Relaxed point defects in Be2N6Mg2Mo2Ca (P-3m1)

Each is one defect in a periodic cell, named by the atoms that it adds and removes. Nearby atoms may have rearranged, and its site needn't be the most stable one. Unless it was free, the lattice is the bulk crystal's, which may come from another functional.

One interstitial Be atom (Be19Ca9Mg18Mo18N54, charge +2), loosely relaxed in r2SCAN:
118
Lattice="8.8702 0 0 4.4351 7.6818 0 0 0 16.0172" pbc="T T T"
Be 8.849 0.009 0.011
Be 4.436 0.849 0.66
Be 1.595 0.92 0.693
Be 7.268 0.931 0.699
Be 2.954 3.418 0.659
Be 5.921 3.42 0.66
Be 8.873 3.459 0.654
Be 4.449 5.834 0.693
Be 7.426 5.959 0.656
Be 10.32 5.96 0.655
N 8.868 1.642 1.08
N 2.973 1.715 1.131
N 5.889 1.717 1.131
N 4.433 4.242 1.13
N 7.389 4.264 1.127
N 10.347 4.265 1.126
N 8.869 6.826 1.127
N 5.866 6.85 1.084
N 11.874 6.856 1.082
Mg 2.974 0 2.572
Mg 5.895 0 2.573
Mg 1.49 2.575 2.573
Mg 4.435 2.56 2.551
Mg 7.384 2.577 2.575
Mg 2.95 5.107 2.57
Mg 5.924 5.106 2.575
Mg 8.872 5.122 2.561
Mg 4.436 7.68 2.602
N 1.487 0.858 3.847
N 7.393 0.859 3.846
N 8.876 3.414 3.848
N 4.439 5.973 3.847
N 7.396 5.98 3.849
N 10.357 5.98 3.848
N 4.44 0.861 3.855
N 2.967 3.417 3.856
N 5.916 3.414 3.855
Mo 2.961 1.711 5.142
Mo 5.917 1.709 5.143
Mo 8.874 1.709 5.141
Mo 4.444 4.27 5.143
Mo 7.395 4.269 5.143
Mo 10.355 4.27 5.142
Mo 5.917 6.829 5.141
Mo 8.876 6.833 5.142
Mo 11.831 6.833 5.142
N 1.485 0.858 6.384
N 4.442 0.859 6.388
N 7.399 0.859 6.385
N 2.966 3.42 6.387
N 5.921 3.417 6.389
N 8.878 3.419 6.384
N 4.44 5.98 6.385
N 7.399 5.98 6.383
N 10.356 5.98 6.384
Ca 0.001 0 8.008
Ca 2.956 0 8.007
Ca 5.917 0 8.007
Ca 1.48 2.559 8.006
Ca 4.436 2.56 8.01
Ca 7.395 2.559 8.008
Ca 2.958 5.123 8.008
Ca 5.913 5.122 8.006
Ca 8.872 5.121 8.005
N 2.949 1.701 9.63
N 5.91 1.7 9.631
N 8.868 1.704 9.63
N 4.432 4.264 9.63
N 7.385 4.263 9.625
N 10.345 4.26 9.627
N 5.91 6.82 9.629
N 8.866 6.825 9.626
N 11.82 6.823 9.632
Mo 1.474 0.846 10.873
Mo 4.431 0.852 10.872
Mo 7.394 0.853 10.874
Mo 2.957 3.411 10.872
Mo 5.911 3.41 10.872
Mo 8.864 3.415 10.871
Mo 4.432 5.974 10.874
Mo 7.393 5.971 10.871
Mo 10.342 5.969 10.872
N 2.95 1.701 12.167
N 5.914 1.701 12.168
N 8.869 1.71 12.169
N 4.433 4.267 12.167
N 7.39 4.267 12.161
N 10.343 4.264 12.159
N 5.915 6.821 12.169
N 8.867 6.823 12.161
N 11.819 6.823 12.168
Mg 0.003 0.001 13.417
Mg 2.975 0 13.445
Mg 1.489 2.575 13.444
Mg 7.384 2.577 13.442
Mg 2.948 5.105 13.441
Mg 5.923 5.107 13.445
Mg 10.332 7.681 13.444
Mg 4.436 2.559 13.453
Mg 8.872 5.122 13.464
N 1.439 0.831 14.929
N 7.448 0.827 14.936
N 4.44 0.856 14.889
N 2.961 3.417 14.889
N 5.919 3.417 14.889
N 8.874 3.441 14.886
N 4.438 6.032 14.933
N 7.414 5.968 14.886
N 10.333 5.965 14.885
Be 8.868 1.848 15.318
Be 6.028 6.761 15.322
Be 11.712 6.752 15.318
Be 2.985 1.722 15.359
Be 5.877 1.725 15.359
Be 4.433 4.225 15.359
Be 7.384 4.264 15.356
Be 10.354 4.264 15.355
Be 8.869 6.832 15.356

One interstitial Mo atom (Be18Ca9Mg18Mo19N54, charge +4, atomic moments summing to 1.8 μB), loosely relaxed in r2SCAN:
118
Lattice="8.8702 0 0 4.4351 7.6818 0 0 0 16.0172" pbc="T T T"
Be 4.437 0.859 0.692
Be 1.681 0.98 0.724
Be 7.191 0.99 0.725
Be 2.961 3.415 0.692
Be 5.915 3.416 0.692
Be 8.873 3.49 0.718
Be 4.45 5.733 0.725
Be 7.458 5.94 0.718
Be 10.29 5.942 0.718
N 2.997 1.73 1.189
N 5.865 1.732 1.188
N 8.864 1.709 1.155
N 4.433 4.213 1.188
N 7.391 4.267 1.177
N 10.344 4.267 1.178
N 5.911 6.819 1.152
N 8.867 6.824 1.178
N 11.824 6.826 1.152
Mo 0 0 2.641
Mg 4.434 2.56 2.594
Mg 7.381 2.604 2.613
Mg 10.36 2.603 2.612
Mg 5.945 5.09 2.613
Mg 8.872 5.123 2.626
Mg 11.798 5.093 2.609
Mg 7.432 7.672 2.609
Mg 10.31 7.673 2.608
N 1.487 0.86 3.912
N 4.439 0.858 3.912
N 7.391 0.863 3.912
N 2.961 3.417 3.912
N 5.916 3.417 3.912
N 8.873 3.418 3.91
N 4.44 5.972 3.913
N 7.395 5.978 3.91
N 10.356 5.98 3.911
Mo 2.963 1.711 5.185
Mo 5.905 1.712 5.186
Mo 8.872 1.719 5.196
Mo 4.436 4.258 5.187
Mo 7.391 4.269 5.195
Mo 10.347 4.269 5.194
Mo 5.924 6.824 5.196
Mo 8.871 6.826 5.194
Mo 11.822 6.827 5.198
N 1.487 0.86 6.431
N 4.439 0.86 6.429
N 7.393 0.862 6.432
N 2.964 3.416 6.43
N 5.911 3.414 6.431
N 8.872 3.418 6.434
N 4.44 5.974 6.432
N 7.395 5.978 6.434
N 10.353 5.978 6.433
Ca -0.001 0 8.059
Ca 5.914 0 8.059
Ca 1.477 2.558 8.059
Ca 4.432 2.559 8.06
Ca 7.391 2.559 8.059
Ca 2.957 5.122 8.059
Ca 5.912 5.122 8.059
Ca 8.869 5.122 8.059
Ca 7.39 7.681 8.059
N 2.951 1.703 9.67
N 5.909 1.703 9.67
N 8.866 1.704 9.674
N 4.431 4.264 9.67
N 7.388 4.265 9.671
N 10.343 4.264 9.671
N 5.908 6.824 9.674
N 8.866 6.824 9.672
N 11.822 6.825 9.673
Mo 1.479 0.853 10.909
Mo 4.434 0.853 10.906
Mo 7.389 0.854 10.909
Mo 2.956 3.415 10.906
Mo 5.913 3.413 10.905
Mo 8.869 3.415 10.91
Mo 4.432 5.972 10.909
Mo 7.393 5.975 10.911
Mo 10.348 5.974 10.911
N 2.953 1.704 12.189
N 5.907 1.704 12.189
N 8.866 1.713 12.198
N 4.431 4.263 12.189
N 7.39 4.267 12.189
N 10.342 4.266 12.19
N 5.917 6.82 12.199
N 8.867 6.823 12.191
N 11.816 6.822 12.2
Mg 0.001 0.001 13.399
Mg 2.981 0.011 13.468
Mg 5.889 0.011 13.468
Mg 1.501 2.578 13.466
Mg 4.433 2.559 13.466
Mg 7.367 2.579 13.461
Mg 2.954 5.094 13.465
Mg 5.916 5.092 13.462
Mg 8.87 5.122 13.498
N 4.438 0.86 14.922
N 7.385 0.871 14.95
N 2.962 3.416 14.922
N 5.916 3.417 14.922
N 8.874 3.469 14.926
N 4.442 5.963 14.95
N 7.439 5.954 14.926
N 10.31 5.954 14.926
N 1.491 0.866 14.952
Be 8.858 1.928 15.305
Be 6.097 6.704 15.314
Be 11.641 6.714 15.32
Be 3.005 1.735 15.352
Be 5.857 1.738 15.351
Be 4.433 4.201 15.352
Be 7.381 4.261 15.387
Be 10.356 4.261 15.389
Be 8.868 6.838 15.39
Mg 0.001 0.002 16.011

One interstitial Mo atom (Be18Ca9Mg18Mo19N54, charge +2, atomic moments summing to 1.8 μB), loosely relaxed in r2SCAN:
118
Lattice="8.8702 0 0 4.4351 7.6818 0 0 0 16.0172" pbc="T T T"
Mo 8.86 0.003 0.001
Be 4.439 0.854 0.646
Be 1.531 1.389 0.557
Be 7.336 1.408 0.552
Be 2.956 3.408 0.68
Be 5.917 3.41 0.681
Be 8.87 3.513 0.675
Be 7.463 5.911 0.72
Be 10.279 5.911 0.72
Be 4.442 5.65 0.897
N 2.977 1.717 1.134
N 5.89 1.72 1.133
N 7.4 4.247 1.142
N 10.336 4.246 1.143
N 5.889 6.569 1.15
N 8.868 6.82 1.134
N 8.865 1.848 1.155
N 4.434 4.105 1.169
N 11.854 6.557 1.151
Mg 7.365 7.676 2.515
Mg 10.378 7.676 2.514
Mg 4.437 2.525 2.566
Mg 7.398 2.588 2.635
Mg 10.346 2.588 2.631
Mg 2.918 5.051 2.631
Mg 5.957 5.053 2.634
Mg 8.872 5.12 2.608
Mg 4.435 7.64 2.663
N 1.484 0.843 3.851
N 4.438 0.837 3.853
N 7.393 0.843 3.852
N 2.965 3.394 3.881
N 5.918 3.394 3.884
N 8.877 3.419 3.884
N 4.442 5.941 3.875
N 7.399 5.973 3.867
N 10.351 5.973 3.867
Mo 8.874 6.822 5.146
Mo 2.962 1.695 5.151
Mo 5.907 1.692 5.154
Mo 8.873 1.702 5.155
Mo 4.44 4.249 5.167
Mo 7.403 4.263 5.166
Mo 10.356 4.263 5.168
Mo 5.924 6.819 5.156
Mo 11.83 6.818 5.155
N 1.483 0.849 6.394
N 4.437 0.844 6.394
N 7.397 0.849 6.393
N 2.964 3.407 6.406
N 5.925 3.409 6.404
N 8.879 3.412 6.409
N 4.442 5.97 6.398
N 7.4 5.974 6.401
N 10.354 5.977 6.4
Ca 5.914 -0.001 8.007
Ca 1.481 2.558 8.008
Ca 4.437 2.556 8.004
Ca 7.394 2.558 8.007
Ca 2.958 5.123 8.007
Ca 5.915 5.122 8.007
Ca 8.873 5.124 8.011
Ca 4.435 7.68 8.007
Ca 7.39 7.68 8.008
N 2.953 1.703 9.613
N 5.908 1.704 9.614
N 8.867 1.709 9.614
N 4.432 4.269 9.606
N 7.386 4.272 9.609
N 10.347 4.272 9.61
N 5.905 6.831 9.62
N 8.866 6.835 9.622
N 11.82 6.834 9.62
Mo 2.959 3.417 10.846
Mo 5.91 3.418 10.848
Mo 8.868 3.43 10.845
Mo 1.479 0.859 10.858
Mo 4.433 0.858 10.868
Mo 7.389 0.863 10.859
Mo 4.427 5.981 10.858
Mo 7.391 5.987 10.858
Mo 10.343 5.986 10.862
N 2.956 1.707 12.149
N 5.908 1.706 12.147
N 8.868 1.74 12.142
N 4.432 4.263 12.133
N 7.392 4.287 12.134
N 10.344 4.284 12.134
N 5.911 6.836 12.166
N 8.867 6.841 12.162
N 11.822 6.839 12.167
Mg 8.872 0.041 13.357
Mg 1.524 2.628 13.383
Mg 4.435 2.56 13.408
Mg 7.348 2.628 13.38
Mg 2.96 5.093 13.385
Mg 5.91 5.093 13.388
Mg 8.872 5.154 13.45
Mg 2.933 0.004 13.497
Mg 5.943 0.004 13.503
N 8.873 3.573 14.847
N 4.438 0.858 14.881
N 1.449 1.111 14.866
N 7.416 1.119 14.864
N 2.969 3.432 14.872
N 5.904 3.432 14.872
N 4.44 5.835 14.871
N 7.417 5.961 14.882
N 10.329 5.96 14.88
Be 8.87 2.026 15.1
Be 3.026 1.765 15.301
Be 5.839 1.768 15.294
Be 4.436 4.164 15.34
Be 7.387 4.272 15.336
Be 10.349 4.27 15.337
Be 8.87 6.823 15.37
Be 5.976 6.313 15.457
Be 11.771 6.282 15.465

One interstitial Mo atom (Be18Ca9Mg18Mo19N54, charge +3, atomic moments summing to 2.7 μB), loosely relaxed in r2SCAN:
118
Lattice="8.8702 0 0 4.4351 7.6818 0 0 0 16.0172" pbc="T T T"
Be 4.437 0.858 0.693
Be 1.678 0.976 0.724
Be 7.196 0.986 0.727
Be 2.96 3.416 0.694
Be 5.916 3.416 0.694
Be 8.873 3.49 0.72
Be 4.449 5.74 0.728
Be 7.458 5.94 0.72
Be 10.29 5.942 0.72
N 8.866 1.722 1.136
N 5.923 6.815 1.135
N 11.814 6.82 1.136
N 2.996 1.73 1.186
N 5.868 1.73 1.185
N 4.433 4.216 1.185
N 7.39 4.266 1.174
N 10.346 4.266 1.175
N 8.868 6.826 1.175
Mo 8.869 -0.001 2.601
Mg 4.435 2.561 2.598
Mg 7.38 2.603 2.622
Mg 10.361 2.602 2.62
Mg 5.944 5.09 2.622
Mg 8.872 5.123 2.632
Mg 11.798 5.09 2.617
Mg 7.434 7.674 2.618
Mg 10.307 7.673 2.617
N 1.487 0.859 3.907
N 4.439 0.863 3.911
N 7.391 0.858 3.908
N 2.966 3.416 3.911
N 5.913 3.415 3.911
N 8.874 3.414 3.906
N 4.438 5.974 3.909
N 7.392 5.981 3.905
N 10.358 5.981 3.906
Mo 2.961 1.712 5.191
Mo 5.915 1.712 5.192
Mo 8.873 1.715 5.203
Mo 4.439 4.268 5.192
Mo 7.395 4.271 5.197
Mo 10.351 4.271 5.197
Mo 5.921 6.827 5.204
Mo 8.874 6.831 5.196
Mo 11.825 6.828 5.205
N 1.487 0.86 6.444
N 4.44 0.865 6.437
N 7.394 0.86 6.446
N 2.968 3.416 6.437
N 5.91 3.414 6.437
N 8.874 3.416 6.439
N 4.44 5.976 6.446
N 7.394 5.981 6.439
N 10.357 5.981 6.44
Ca -0.001 0 8.062
Ca 5.911 -0.001 8.062
Ca 4.433 2.559 8.062
Ca 7.39 2.561 8.062
Ca 10.347 2.561 8.061
Ca 2.955 5.12 8.062
Ca 5.913 5.12 8.062
Ca 8.869 5.121 8.057
Ca 7.391 7.681 8.062
N 2.951 1.703 9.664
N 5.906 1.702 9.664
N 8.864 1.701 9.667
N 4.43 4.262 9.664
N 7.388 4.265 9.665
N 10.34 4.264 9.666
N 5.906 6.824 9.668
N 8.865 6.821 9.666
N 11.822 6.825 9.668
Mo 4.43 0.849 10.906
Mo 1.479 0.853 10.909
Mo 7.384 0.853 10.909
Mo 2.952 3.413 10.906
Mo 5.912 3.412 10.905
Mo 8.866 3.41 10.91
Mo 4.43 5.968 10.909
Mo 7.387 5.973 10.91
Mo 10.347 5.972 10.911
N 2.954 1.705 12.195
N 5.906 1.705 12.195
N 8.866 1.713 12.204
N 4.431 4.261 12.195
N 7.391 4.267 12.195
N 10.341 4.266 12.195
N 5.917 6.82 12.205
N 8.866 6.822 12.195
N 11.816 6.821 12.206
Mg 0.001 0.001 13.387
Mg 2.981 0.01 13.462
Mg 5.888 0.01 13.461
Mg 1.5 2.578 13.46
Mg 4.433 2.56 13.462
Mg 7.367 2.579 13.456
Mg 2.953 5.094 13.459
Mg 5.917 5.092 13.456
Mg 8.87 5.122 13.491
N 1.493 0.866 14.947
N 4.438 0.859 14.922
N 7.384 0.871 14.946
N 2.961 3.417 14.922
N 5.916 3.418 14.923
N 8.874 3.472 14.922
N 4.442 5.962 14.946
N 7.442 5.952 14.922
N 10.307 5.952 14.922
Be 8.858 1.935 15.314
Be 6.102 6.701 15.319
Be 11.636 6.712 15.324
Be 3.004 1.735 15.351
Be 5.86 1.737 15.351
Be 4.433 4.205 15.351
Be 7.383 4.262 15.386
Be 10.354 4.263 15.387
Be 8.869 6.836 15.388
Mg 0.002 0.003 16.001

One interstitial Mo atom (Be18Ca9Mg18Mo19N54, charge +1, atomic moments summing to 0.9 μB), loosely relaxed in r2SCAN:
118
Lattice="8.8702 0 0 4.4351 7.6818 0 0 0 16.0172" pbc="T T T"
Be 4.437 0.852 0.652
Be 2.957 3.415 0.652
Be 5.919 3.417 0.654
Be 8.873 3.377 0.675
Be 7.36 5.996 0.674
Be 10.38 5.992 0.67
Be 1.575 0.914 1.045
Be 7.303 0.92 1.031
Be 4.444 5.86 1.03
N 2.974 1.715 1.137
N 5.894 1.714 1.136
N 4.433 4.243 1.136
N 7.384 4.26 1.135
N 10.35 4.26 1.135
N 8.867 6.83 1.135
N 8.87 1.719 1.381
N 5.925 6.818 1.38
N 11.81 6.815 1.358
Mg 4.435 2.559 2.541
Mg 8.87 5.121 2.516
Mg 7.398 2.623 2.637
Mg 10.345 2.626 2.638
Mg 5.971 5.094 2.637
Mg 11.771 5.094 2.629
Mg 7.446 7.646 2.634
Mg 10.298 7.646 2.627
Mg 4.436 7.68 2.764
N 1.506 0.869 3.916
N 4.441 0.862 3.885
N 7.373 0.868 3.913
N 2.968 3.414 3.887
N 5.912 3.412 3.886
N 8.874 3.441 3.902
N 4.438 5.952 3.914
N 7.417 5.965 3.901
N 10.332 5.966 3.899
Mo 2.962 1.709 5.177
Mo 5.918 1.708 5.177
Mo 8.875 1.717 5.186
Mo 4.443 4.273 5.176
Mo 7.4 4.274 5.181
Mo 10.349 4.273 5.181
Mo 5.926 6.826 5.188
Mo 8.873 6.825 5.181
Mo 11.823 6.826 5.187
N 1.488 0.86 6.425
N 4.442 0.858 6.414
N 7.397 0.859 6.425
N 2.966 3.419 6.412
N 5.919 3.417 6.414
N 8.876 3.422 6.422
N 4.441 5.977 6.425
N 7.402 5.977 6.424
N 10.35 5.977 6.423
Ca 0.001 -0.001 8.009
Ca 2.96 -0.001 8.007
Ca 1.481 2.564 8.005
Ca 4.436 2.56 8.001
Ca 7.391 2.562 8.007
Ca 2.956 5.118 8.006
Ca 5.915 5.117 8.007
Ca 8.87 5.119 8.015
Ca 10.347 7.681 8.006
N 2.953 1.704 9.59
N 5.906 1.7 9.592
N 8.867 1.709 9.588
N 4.43 4.26 9.592
N 7.386 4.261 9.6
N 10.344 4.261 9.599
N 5.914 6.819 9.59
N 8.866 6.823 9.599
N 11.815 6.82 9.591
Mo 1.479 0.852 10.827
Mo 4.428 0.856 10.834
Mo 7.39 0.856 10.827
Mo 2.959 3.407 10.835
Mo 5.903 3.404 10.834
Mo 8.868 3.415 10.839
Mo 4.433 5.968 10.828
Mo 7.394 5.969 10.838
Mo 10.34 5.965 10.839
N 2.972 1.715 12.115
N 5.891 1.712 12.114
N 8.869 1.731 12.102
N 4.432 4.242 12.114
N 7.394 4.266 12.128
N 10.342 4.266 12.13
N 5.935 6.81 12.1
N 8.868 6.819 12.129
N 11.799 6.811 12.099
Mg 4.434 7.679 13.25
Mg 3.012 0.036 13.382
Mg 5.863 0.031 13.385
Mg 1.538 2.589 13.384
Mg 7.333 2.588 13.38
Mg 2.961 5.062 13.385
Mg 5.909 5.055 13.38
Mg 4.435 2.559 13.498
Mg 8.871 5.12 13.474
N 1.498 0.863 14.642
N 7.383 0.862 14.644
N 4.44 5.961 14.643
N 4.439 0.85 14.881
N 2.956 3.42 14.881
N 5.922 3.419 14.879
N 8.873 3.436 14.878
N 7.413 5.966 14.878
N 10.332 5.965 14.879
Be 8.866 1.817 14.973
Be 6.008 6.767 14.971
Be 11.728 6.773 14.995
Be 2.921 1.683 15.344
Be 5.941 1.686 15.343
Be 4.434 4.299 15.342
Be 7.388 4.264 15.363
Be 10.349 4.262 15.363
Be 8.867 6.827 15.362
Mo 0.005 0.002 16.015

N in place of one Ca atom (Be18Ca8Mg18Mo18N55, charge -1), loosely relaxed in r2SCAN:
117
Lattice="8.8702 0 0 4.4351 7.6818 0 0 0 16.0172" pbc="T T T"
Be 1.482 0.871 0.645
Be 4.437 0.872 0.642
Be 7.39 0.871 0.644
Be 2.96 3.428 0.646
Be 5.912 3.428 0.646
Be 8.87 3.428 0.644
Be 4.437 5.986 0.647
Be 7.393 5.986 0.647
Be 10.349 5.986 0.647
N 2.956 1.721 1.114
N 5.905 1.72 1.115
N 8.864 1.721 1.113
N 4.43 4.277 1.122
N 7.386 4.277 1.119
N 10.345 4.277 1.118
N 5.91 6.838 1.118
N 8.866 6.84 1.116
N 11.821 6.838 1.119
Mg 2.962 0.023 2.507
Mg 5.905 0.022 2.509
Mg 8.867 0.026 2.502
Mg 4.433 2.586 2.523
Mg 7.387 2.592 2.512
Mg 10.348 2.595 2.51
Mg 5.91 5.146 2.524
Mg 8.87 5.14 2.518
Mg 11.827 5.147 2.524
N 1.491 0.92 3.773
N 4.44 0.886 3.827
N 7.381 0.912 3.788
N 2.96 3.461 3.833
N 5.913 3.458 3.839
N 8.871 3.456 3.835
N 4.432 6.013 3.841
N 7.419 5.996 3.815
N 10.335 6 3.821
Mo 5.951 6.91 5.033
Mo 2.969 1.747 5.098
Mo 8.877 1.741 5.092
Mo 5.911 1.753 5.098
Mo 4.431 4.288 5.135
Mo 7.388 4.304 5.131
Mo 10.358 4.299 5.124
Mo 8.869 6.861 5.124
Mo 11.785 6.906 5.071
N 1.501 0.906 6.273
N 7.377 0.913 6.277
N 4.482 6.285 6.345
N 4.442 0.85 6.384
N 2.962 3.436 6.387
N 8.876 3.438 6.371
N 5.912 3.453 6.384
N 7.383 6.011 6.362
N 10.365 6.01 6.364
N 4.453 6.725 7.573
Ca 4.431 2.508 7.997
Ca 7.465 2.456 7.998
Ca 10.279 2.455 8.001
Ca 2.985 5.143 8.05
Ca 8.876 5.153 7.998
Ca 7.143 7.651 7.994
Ca 10.572 7.659 8.002
Ca 5.909 5.134 8.092
N 2.938 1.679 9.643
N 5.924 1.681 9.644
N 8.865 6.829 9.638
N 8.863 1.663 9.698
N 4.429 4.243 9.666
N 7.4 4.228 9.655
N 10.331 4.235 9.651
N 5.934 6.781 9.772
N 11.796 6.79 9.768
Mo 1.476 0.827 10.917
Mo 4.435 0.836 10.881
Mo 7.395 0.822 10.915
Mo 2.951 3.395 10.892
Mo 5.914 3.39 10.895
Mo 8.866 3.388 10.911
Mo 4.436 5.963 10.931
Mo 7.399 5.956 10.925
Mo 10.344 5.959 10.925
N 2.957 1.69 12.179
N 5.906 1.69 12.181
N 8.865 1.688 12.201
N 4.429 4.24 12.188
N 7.386 4.242 12.192
N 10.342 4.24 12.185
N 5.915 6.808 12.229
N 8.867 6.817 12.186
N 11.816 6.805 12.228
Mg 1.479 2.553 13.505
Mg 4.435 2.555 13.499
Mg 7.391 2.554 13.506
Mg 2.955 5.113 13.512
Mg 5.913 5.114 13.513
Mg 8.87 5.115 13.506
Mg 4.435 7.676 13.521
Mg 7.392 7.681 13.51
Mg 10.347 7.68 13.51
N 1.483 0.864 14.901
N 4.438 0.863 14.894
N 7.393 0.864 14.901
N 2.959 3.423 14.896
N 5.916 3.423 14.897
N 8.873 3.424 14.897
N 4.437 5.981 14.905
N 7.397 5.982 14.9
N 10.349 5.981 14.9
Be 2.954 1.715 15.374
Be 5.909 1.715 15.374
Be 8.866 1.715 15.377
Be 4.432 4.273 15.376
Be 7.389 4.273 15.376
Be 10.344 4.272 15.375
Be 5.912 6.832 15.378
Be 8.867 6.831 15.377
Be 11.821 6.832 15.378

N in place of one Ca atom (Be18Ca8Mg18Mo18N55, charge -3), loosely relaxed in r2SCAN:
117
Lattice="8.8702 0 0 4.4351 7.6818 0 0 0 16.0172" pbc="T T T"
Be 1.483 0.872 0.646
Be 4.437 0.873 0.645
Be 7.391 0.872 0.646
Be 2.961 3.428 0.648
Be 5.913 3.428 0.647
Be 8.872 3.428 0.644
Be 4.437 5.986 0.649
Be 7.394 5.987 0.648
Be 10.35 5.987 0.648
N 2.957 1.722 1.112
N 5.906 1.721 1.112
N 8.866 1.722 1.109
N 4.431 4.277 1.12
N 7.387 4.277 1.115
N 10.345 4.278 1.115
N 5.911 6.839 1.116
N 8.867 6.84 1.114
N 11.822 6.839 1.116
Mg 2.964 0.024 2.52
Mg 5.907 0.023 2.521
Mg 8.87 0.031 2.512
Mg 4.435 2.59 2.537
Mg 7.391 2.597 2.522
Mg 10.349 2.598 2.522
Mg 5.914 5.147 2.536
Mg 8.87 5.143 2.53
Mg 11.827 5.148 2.537
N 1.496 0.92 3.761
N 4.442 0.887 3.813
N 7.386 0.918 3.764
N 2.957 3.463 3.823
N 5.921 3.459 3.824
N 8.874 3.461 3.818
N 4.441 6.012 3.812
N 7.416 5.998 3.804
N 10.331 5.997 3.806
Mo 5.94 6.911 5.041
Mo 11.806 6.908 5.046
Mo 2.969 1.758 5.096
Mo 5.911 1.753 5.096
Mo 8.875 1.752 5.081
Mo 4.441 4.298 5.133
Mo 7.393 4.305 5.127
Mo 10.353 4.305 5.127
Mo 8.873 6.854 5.119
N 1.499 0.922 6.261
N 7.386 0.912 6.265
N 4.444 6.298 6.338
N 4.442 0.845 6.391
N 2.959 3.442 6.395
N 5.925 3.439 6.394
N 8.874 3.443 6.384
N 7.383 6.014 6.364
N 10.368 6.012 6.366
N 4.455 6.751 7.592
Ca 7.472 2.442 8.005
Ca 4.432 2.499 8.003
Ca 10.274 2.455 8.008
Ca 3.006 5.163 8.046
Ca 8.87 5.163 8.014
Ca 7.085 7.642 8.007
Ca 10.618 7.65 7.999
Ca 5.874 5.142 8.052
N 2.933 1.674 9.635
N 5.925 1.671 9.636
N 7.398 4.234 9.645
N 10.334 4.235 9.636
N 8.861 6.837 9.622
N 8.87 1.66 9.693
N 4.43 4.232 9.659
N 5.933 6.774 9.785
N 11.794 6.779 9.773
Mo 1.472 0.817 10.924
Mo 4.428 0.83 10.887
Mo 7.396 0.817 10.92
Mo 2.948 3.39 10.897
Mo 5.913 3.386 10.899
Mo 8.865 3.384 10.916
Mo 10.339 5.949 10.933
Mo 4.428 5.954 10.941
Mo 7.393 5.952 10.937
N 2.955 1.689 12.198
N 5.906 1.686 12.196
N 8.866 1.685 12.22
N 4.429 4.238 12.207
N 7.387 4.239 12.21
N 10.341 4.24 12.207
N 5.913 6.805 12.25
N 8.866 6.815 12.208
N 11.816 6.806 12.245
Mg 1.479 2.552 13.49
Mg 4.435 2.551 13.483
Mg 7.39 2.551 13.489
Mg 2.955 5.11 13.496
Mg 5.912 5.11 13.497
Mg 8.869 5.113 13.492
Mg 4.434 7.674 13.507
Mg 7.394 7.678 13.495
Mg 10.346 7.678 13.494
N 1.484 0.864 14.906
N 4.438 0.863 14.899
N 7.393 0.863 14.905
N 2.96 3.423 14.902
N 5.916 3.423 14.902
N 8.873 3.424 14.902
N 4.438 5.98 14.91
N 7.397 5.981 14.906
N 10.35 5.981 14.905
Be 2.956 1.716 15.371
Be 5.909 1.715 15.371
Be 8.868 1.715 15.373
Be 4.432 4.272 15.373
Be 7.39 4.273 15.372
Be 10.346 4.272 15.372
Be 5.913 6.832 15.375
Be 8.868 6.832 15.374
Be 11.822 6.832 15.375
